Relaxed structures: Pm-3m LaSn3(100) on Fm-3m NaF(100)

4 cells of LaSn3(100) on 9 of NaF(100), with [001] along [011]; the film is strained by +0.9% and +0.9% in the plane and −0.7% along its normal. The learned potential PET-MAD placed the film on the substrate, for up to three pairs of terminations. DFT then relaxed up to 6 Å on each side of the interface, with the rest of the substrate held and the rest of the film rigid, and the same atoms of each slab alone.

The interface (72 F, 12 La, 72 Na and 36 Sn atoms), relaxed in r2SCAN+rVV10:
192
Lattice="9.6432 0 0 0 9.6432 0 0 0 44.8" pbc="T T F"
F 0.002 3.213 6.92
F 3.216 3.213 6.92
F 6.431 3.213 6.92
F 0.002 6.427 6.92
F 3.216 6.427 6.92
F 6.431 6.427 6.92
F 0.002 9.641 6.92
F 3.216 9.641 6.92
F 6.431 9.641 6.92
Na 1.608 1.605 6.957
Na 4.822 1.605 6.957
Na 8.037 1.605 6.957
Na 1.608 4.819 6.957
Na 4.822 4.819 6.957
Na 8.037 4.819 6.957
Na 1.608 8.033 6.957
Na 4.822 8.033 6.957
Na 8.037 8.033 6.957
Na 0.006 0.003 9.231
Na 3.22 0.003 9.231
Na 6.435 0.003 9.231
F 1.615 1.611 9.237
F 4.829 1.611 9.237
F 8.044 1.611 9.237
Na 0.006 3.217 9.231
Na 3.22 3.217 9.231
Na 6.435 3.217 9.231
F 1.615 4.825 9.237
F 4.829 4.825 9.237
F 8.044 4.825 9.237
Na 0.006 6.432 9.231
Na 3.22 6.432 9.231
Na 6.435 6.432 9.231
F 1.615 8.04 9.237
F 4.829 8.04 9.237
F 8.044 8.04 9.237
F 0 0 11.525
F 3.214 0 11.525
F 6.429 0 11.525
Na 1.607 1.607 11.525
Na 4.822 1.607 11.525
Na 8.036 1.607 11.525
F 0 3.214 11.525
F 3.214 3.214 11.525
F 6.429 3.214 11.525
Na 1.607 4.822 11.525
Na 4.822 4.822 11.525
Na 8.036 4.822 11.525
F 0 6.429 11.525
F 3.214 6.429 11.525
F 6.429 6.429 11.525
Na 1.607 8.036 11.525
Na 4.822 8.036 11.525
Na 8.036 8.036 11.525
Na 0 0 13.798
Na 3.214 0 13.798
Na 6.429 0 13.798
F 1.607 1.607 13.798
F 4.822 1.607 13.798
F 8.036 1.607 13.798
Na 0 3.214 13.798
Na 3.214 3.214 13.798
Na 6.429 3.214 13.798
F 1.607 4.822 13.798
F 4.822 4.822 13.798
F 8.036 4.822 13.798
Na 0 6.429 13.798
Na 3.214 6.429 13.798
Na 6.429 6.429 13.798
F 1.607 8.036 13.798
F 4.822 8.036 13.798
F 8.036 8.036 13.798
F 0 0 16.071
F 3.214 0 16.071
F 6.429 0 16.071
Na 1.607 1.607 16.071
Na 4.822 1.607 16.071
Na 8.036 1.607 16.071
F 0 3.214 16.071
F 3.214 3.214 16.071
F 6.429 3.214 16.071
Na 1.607 4.822 16.071
Na 4.822 4.822 16.071
Na 8.036 4.822 16.071
F 0 6.429 16.071
F 3.214 6.429 16.071
F 6.429 6.429 16.071
Na 1.607 8.036 16.071
Na 4.822 8.036 16.071
Na 8.036 8.036 16.071
Na 3.203 0.012 18.345
Na 6.442 0.011 18.345
Na 3.203 6.415 18.345
Na 6.443 6.415 18.345
F 4.823 8.035 18.299
Na 0.002 0.01 18.385
F 1.587 1.627 18.397
F 4.823 1.623 18.352
F 8.059 1.627 18.396
Na 0.002 3.213 18.376
Na 3.205 3.213 18.385
Na 6.441 3.213 18.384
F 1.587 4.799 18.396
F 4.823 4.804 18.352
F 8.059 4.799 18.396
Na 0.001 6.417 18.385
F 1.592 8.035 18.351
F 8.054 8.035 18.352
Na 4.824 8.034 20.503
F 3.191 0.024 20.587
F 6.458 0.024 20.587
Na 4.825 1.623 20.63
Na 4.825 4.801 20.63
F 3.191 6.4 20.587
F 6.458 6.4 20.587
Na 1.592 8.034 20.629
Na 8.057 8.034 20.63
F 0.003 0.058 20.722
Na 1.611 1.604 20.742
Na 8.038 1.604 20.737
F 3.158 3.212 20.722
F 6.492 3.212 20.721
Na 1.611 4.82 20.737
Na 8.038 4.82 20.738
F 0.003 6.367 20.721
F 0.003 3.212 21.054
F 4.826 8.033 22.621
F 4.826 1.577 22.798
F 4.826 4.846 22.798
F 1.639 8.033 22.797
F 8.013 8.033 22.799
Na 3.3 6.507 22.88
Na 6.352 6.507 22.883
Na 3.3 9.559 22.881
Na 6.352 9.559 22.881
Na 3.321 3.211 23.155
Na 6.332 3.211 23.156
Na 0.005 6.528 23.156
Na 0.005 9.538 23.155
Na 0.006 3.211 23.45
F 1.759 1.457 23.546
F 7.894 1.456 23.553
F 1.76 4.965 23.55
F 7.894 4.966 23.552
Sn 4.829 8.031 25.671
La 2.386 0.832 26.098
La 7.276 0.832 26.096
La 2.385 5.586 26.097
La 7.276 5.586 26.097
Sn 4.831 3.209 26.169
Sn 0.01 8.03 26.168
Sn 0.01 3.209 26.544
Sn 4.832 0.74 28.308
Sn 4.831 5.665 28.309
Sn 2.472 8.028 28.309
Sn 7.191 8.028 28.309
Sn 0.009 0.711 28.404
Sn 2.503 3.207 28.405
Sn 7.159 3.207 28.405
Sn 0.01 5.697 28.405
La 2.42 0.795 30.727
La 7.242 0.795 30.727
Sn 0.01 3.206 30.727
Sn 4.831 3.206 30.727
La 2.42 5.617 30.727
La 7.242 5.617 30.727
Sn 0.01 8.028 30.727
Sn 4.831 8.028 30.727
Sn 0.01 0.795 33.1
Sn 4.831 0.795 33.1
Sn 2.42 3.206 33.1
Sn 7.242 3.206 33.1
Sn 0.01 5.617 33.1
Sn 4.831 5.617 33.1
Sn 2.42 8.028 33.1
Sn 7.242 8.028 33.1
La 2.419 0.796 35.334
La 7.241 0.796 35.334
La 2.419 5.617 35.334
La 7.241 5.617 35.334
Sn 0.01 3.204 35.829
Sn 4.831 3.204 35.829
Sn 0.01 8.025 35.829
Sn 4.831 8.025 35.829
Sn 0.015 0.767 37.94
Sn 4.837 0.767 37.94
Sn 2.414 3.217 37.933
Sn 7.235 3.217 37.933
Sn 0.015 5.589 37.94
Sn 4.837 5.589 37.94
Sn 2.414 8.039 37.933
Sn 7.235 8.039 37.933

The strained slab of Pm-3m LaSn3(100) alone (12 La and 36 Sn atoms), relaxed in r2SCAN+rVV10:
48
Lattice="9.6432 0 0 0 9.6432 0 0 0 25.6" pbc="T T F"
Sn 0.023 3.205 6.781
Sn 4.844 3.205 6.786
Sn 0.023 8.026 6.784
Sn 4.844 8.026 6.791
La 2.432 0.795 6.939
La 7.257 0.795 6.939
La 2.432 5.614 6.939
La 7.256 5.615 6.939
Sn 0.022 0.785 9.119
Sn 4.843 0.785 9.118
Sn 2.429 3.202 9.119
Sn 7.251 3.203 9.119
Sn 0.022 5.606 9.119
Sn 4.843 5.606 9.118
Sn 2.428 8.024 9.118
Sn 7.253 8.024 9.118
La 2.432 0.79 11.476
La 7.254 0.79 11.476
Sn 0.022 3.201 11.476
Sn 4.843 3.201 11.476
La 2.432 5.612 11.476
La 7.254 5.612 11.476
Sn 0.022 8.023 11.476
Sn 4.843 8.023 11.476
Sn 0.022 0.79 13.849
Sn 4.843 0.79 13.849
Sn 2.432 3.201 13.849
Sn 7.254 3.201 13.849
Sn 0.022 5.612 13.849
Sn 4.843 5.612 13.849
Sn 2.432 8.023 13.849
Sn 7.254 8.023 13.849
La 2.431 0.791 16.083
La 7.253 0.791 16.083
La 2.431 5.612 16.083
La 7.253 5.612 16.083
Sn 0.022 3.198 16.578
Sn 4.843 3.198 16.578
Sn 0.022 8.02 16.578
Sn 4.843 8.02 16.578
Sn 0.027 0.762 18.689
Sn 4.849 0.762 18.689
Sn 2.426 3.212 18.682
Sn 7.247 3.212 18.682
Sn 0.027 5.583 18.689
Sn 4.849 5.583 18.689
Sn 2.426 8.033 18.682
Sn 7.247 8.033 18.682

The interface (72 F, 12 La, 72 Na and 36 Sn atoms), relaxed in r2SCAN+rVV10:
192
Lattice="9.6432 0 0 0 9.6432 0 0 0 44.8" pbc="T T F"
F 0.002 3.213 6.945
F 3.216 3.213 6.945
F 6.431 3.213 6.945
F 0.002 6.427 6.945
F 3.216 6.427 6.945
F 6.431 6.427 6.945
F 0.002 9.641 6.945
F 3.216 9.641 6.945
F 6.431 9.641 6.945
Na 1.608 1.605 6.981
Na 4.822 1.605 6.981
Na 8.037 1.605 6.981
Na 1.608 4.819 6.981
Na 4.822 4.819 6.981
Na 8.037 4.819 6.981
Na 1.608 8.033 6.981
Na 4.822 8.033 6.981
Na 8.037 8.033 6.981
Na 0.006 0.003 9.255
Na 3.22 0.003 9.255
Na 6.435 0.003 9.255
F 1.615 1.611 9.261
F 4.829 1.611 9.261
F 8.044 1.611 9.261
Na 0.006 3.217 9.255
Na 3.22 3.217 9.255
Na 6.435 3.217 9.255
F 1.615 4.825 9.261
F 4.829 4.825 9.261
F 8.044 4.825 9.261
Na 0.006 6.432 9.255
Na 3.22 6.432 9.255
Na 6.435 6.432 9.255
F 1.615 8.04 9.261
F 4.829 8.04 9.261
F 8.044 8.04 9.261
F 0 0 11.549
F 3.214 0 11.549
F 6.429 0 11.549
Na 1.607 1.607 11.549
Na 4.822 1.607 11.549
Na 8.036 1.607 11.549
F 0 3.214 11.549
F 3.214 3.214 11.549
F 6.429 3.214 11.549
Na 1.607 4.822 11.549
Na 4.822 4.822 11.549
Na 8.036 4.822 11.549
F 0 6.429 11.549
F 3.214 6.429 11.549
F 6.429 6.429 11.549
Na 1.607 8.036 11.549
Na 4.822 8.036 11.549
Na 8.036 8.036 11.549
Na 0 0 13.822
Na 3.214 0 13.822
Na 6.429 0 13.822
F 1.607 1.607 13.822
F 4.822 1.607 13.822
F 8.036 1.607 13.822
Na 0 3.214 13.822
Na 3.214 3.214 13.822
Na 6.429 3.214 13.822
F 1.607 4.822 13.822
F 4.822 4.822 13.822
F 8.036 4.822 13.822
Na 0 6.429 13.822
Na 3.214 6.429 13.822
Na 6.429 6.429 13.822
F 1.607 8.036 13.822
F 4.822 8.036 13.822
F 8.036 8.036 13.822
F 0 0 16.095
F 3.214 0 16.095
F 6.429 0 16.095
Na 1.607 1.607 16.095
Na 4.822 1.607 16.095
Na 8.036 1.607 16.095
F 0 3.214 16.095
F 3.214 3.214 16.095
F 6.429 3.214 16.095
Na 1.607 4.822 16.095
Na 4.822 4.822 16.095
Na 8.036 4.822 16.095
F 0 6.429 16.095
F 3.214 6.429 16.095
F 6.429 6.429 16.095
Na 1.607 8.036 16.095
Na 4.822 8.036 16.095
Na 8.036 8.036 16.095
Na 0.002 0.002 18.383
Na 3.215 0.002 18.382
Na 6.43 0.002 18.384
F 1.608 1.61 18.377
F 4.823 1.609 18.376
F 8.037 1.609 18.381
Na 0.001 3.216 18.385
Na 3.215 3.216 18.381
Na 6.43 3.217 18.383
F 1.608 4.823 18.379
F 4.822 4.823 18.377
F 8.038 4.823 18.377
Na 0.001 6.43 18.381
Na 3.216 6.431 18.385
Na 6.43 6.43 18.381
F 1.608 8.037 18.377
F 4.823 8.038 18.379
F 8.037 8.038 18.376
F 0.008 0.005 20.662
F 3.211 0.004 20.659
F 6.431 0.002 20.666
Na 1.608 1.613 20.669
Na 4.829 1.608 20.664
Na 8.035 1.608 20.677
F 0.002 3.216 20.67
F 3.216 3.215 20.659
F 6.433 3.223 20.663
Na 1.611 4.826 20.672
Na 4.82 4.825 20.669
Na 8.042 4.823 20.669
F 0 6.431 20.659
F 3.218 6.433 20.669
F 6.432 6.427 20.658
Na 1.61 8.034 20.669
Na 4.825 8.04 20.674
Na 8.037 8.043 20.664
Na 0.005 0.003 22.943
Na 3.217 0.002 22.933
F 4.827 1.611 22.926
Na 3.223 3.217 22.937
Na 6.431 3.221 22.946
F 1.61 4.825 22.944
Na 0 6.438 22.941
Na 6.431 6.433 22.931
F 8.039 8.042 22.928
Na 6.431 0.003 22.983
F 1.61 1.615 22.97
F 8.042 1.614 22.955
Na 0.003 3.218 22.963
F 4.824 4.827 22.953
F 8.043 4.824 22.966
Na 3.219 6.434 22.974
F 1.612 8.039 22.951
F 4.823 8.039 22.952
Sn 1.756 2.154 26.15
Sn 6.104 2.161 26.229
Sn 3.917 4.373 26.21
Sn 8.682 4.872 26.158
Sn 1.254 7.028 26.214
Sn 8.689 9.214 26.232
Sn 6.469 7.028 26.276
Sn 3.917 9.584 26.267
Sn 3.889 2.185 28.503
Sn 8.715 7.003 28.514
Sn 8.706 2.174 28.558
Sn 3.89 7.001 28.62
La 1.475 4.587 28.745
La 6.304 4.591 28.752
La 1.48 9.416 28.751
La 6.299 9.413 28.758
Sn 1.479 2.18 31.023
Sn 6.3 2.18 31.023
Sn 3.889 4.591 31.023
Sn 8.711 4.591 31.023
Sn 1.479 7.002 31.023
Sn 6.3 7.002 31.023
Sn 3.889 9.412 31.023
Sn 8.711 9.412 31.023
Sn 3.889 2.18 33.396
Sn 8.711 2.18 33.396
La 1.479 4.591 33.396
La 6.3 4.591 33.396
Sn 3.889 7.002 33.396
Sn 8.711 7.002 33.396
La 1.479 9.412 33.396
La 6.3 9.412 33.396
Sn 1.474 2.184 35.715
Sn 6.296 2.184 35.715
Sn 3.888 4.598 35.717
Sn 8.709 4.598 35.717
Sn 1.474 7.006 35.715
Sn 6.296 7.006 35.715
Sn 3.888 9.42 35.717
Sn 8.709 9.42 35.717
La 1.474 4.59 37.947
La 6.295 4.59 37.947
La 1.474 9.412 37.947
La 6.295 9.412 37.947
Sn 3.883 2.175 37.95
Sn 8.705 2.175 37.95
Sn 3.883 6.997 37.95
Sn 8.705 6.997 37.95

The strained slab of Pm-3m LaSn3(100) alone (12 La and 36 Sn atoms), relaxed in r2SCAN+rVV10:
48
Lattice="9.6432 0 0 0 9.6432 0 0 0 25.6" pbc="T T F"
Sn 1.693 2.187 6.933
Sn 6.079 2.187 6.937
Sn 3.886 4.379 6.926
Sn 8.709 4.819 6.926
Sn 1.262 7.008 6.937
Sn 6.512 7.008 6.933
Sn 8.708 9.196 6.925
Sn 3.887 9.638 6.926
Sn 3.888 2.185 9.221
Sn 8.709 7.007 9.221
Sn 8.71 2.186 9.299
Sn 3.888 7.008 9.3
La 1.477 4.595 9.486
La 6.298 4.595 9.485
La 1.476 9.416 9.486
La 6.299 9.417 9.485
Sn 1.477 2.185 11.751
Sn 6.298 2.185 11.751
Sn 3.888 4.596 11.751
Sn 8.709 4.596 11.751
Sn 1.477 7.007 11.751
Sn 6.298 7.007 11.751
Sn 3.888 9.417 11.751
Sn 8.709 9.417 11.751
Sn 3.888 2.185 14.124
Sn 8.709 2.185 14.124
La 1.477 4.596 14.124
La 6.298 4.596 14.124
Sn 3.888 7.007 14.124
Sn 8.709 7.007 14.124
La 1.477 9.417 14.124
La 6.298 9.417 14.124
Sn 1.472 2.189 16.443
Sn 6.294 2.189 16.443
Sn 3.886 4.604 16.444
Sn 8.708 4.604 16.444
Sn 1.472 7.011 16.443
Sn 6.294 7.011 16.443
Sn 3.886 9.425 16.444
Sn 8.708 9.425 16.444
Sn 3.881 2.181 18.678
Sn 8.703 2.181 18.678
La 1.472 4.595 18.674
La 6.294 4.595 18.674
Sn 3.881 7.002 18.678
Sn 8.703 7.002 18.678
La 1.472 9.417 18.674
La 6.294 9.417 18.674
